Relaxed crystal structures

RbY(SO4)2 (P-3m1), relaxed in r2SCAN:
{"group": "P-3m1", "cell": {"a": 5.43, "c": 8.096}, "sites": [["Rb", "1a", 0, 0, 0], ["Y", "1b", 0, 0, 0.5], ["S", "2d", "1/3", "2/3", 0.2642], ["O", "2d", "1/3", "2/3", 0.0857], ["O", "6i", 0.1858, 0.8142, 0.33]]}

Y2O2(SO4) (I-42m), relaxed in r2SCAN:
{"group": "I-42m", "cell": {"a": 4.005, "c": 14.234}, "sites": [["Y", "4e", 0, 0, 0.3239], ["S", "2a", 0, 0, 0], ["O", "4d", 0, 0.5, 0.25], ["O", "8i", 0.2092, 0.2092, 0.0613]]}

LuYAl2O6 (R3), relaxed in r2SCAN:
{"group": "R3", "cell": {"a": 5.24, "c": 12.648}, "sites": [["Y", "3a", 0, 0, 0.26], ["Lu", "3a", 0, 0, 0.7661], ["Al", "3a", 0, 0, 0.0054], ["Al", "3a", 0, 0, 0.5051], ["O", "9b", 0.5778, 0.0053, 0.2511], ["O", "9b", 0.4188, 0.0023, 0.7523]]}

YAcAl2O6 (R32), relaxed in r2SCAN:
{"group": "R32", "cell": {"a": 5.369, "c": 13.088}, "sites": [["Y", "3a", 0, 0, 0], ["Ac", "3b", 0, 0, 0.5], ["Al", "6c", 0, 0, 0.2493], ["O", "9d", 0.5667, 0, 0], ["O", "9e", 0.4674, 0, 0.5]]}
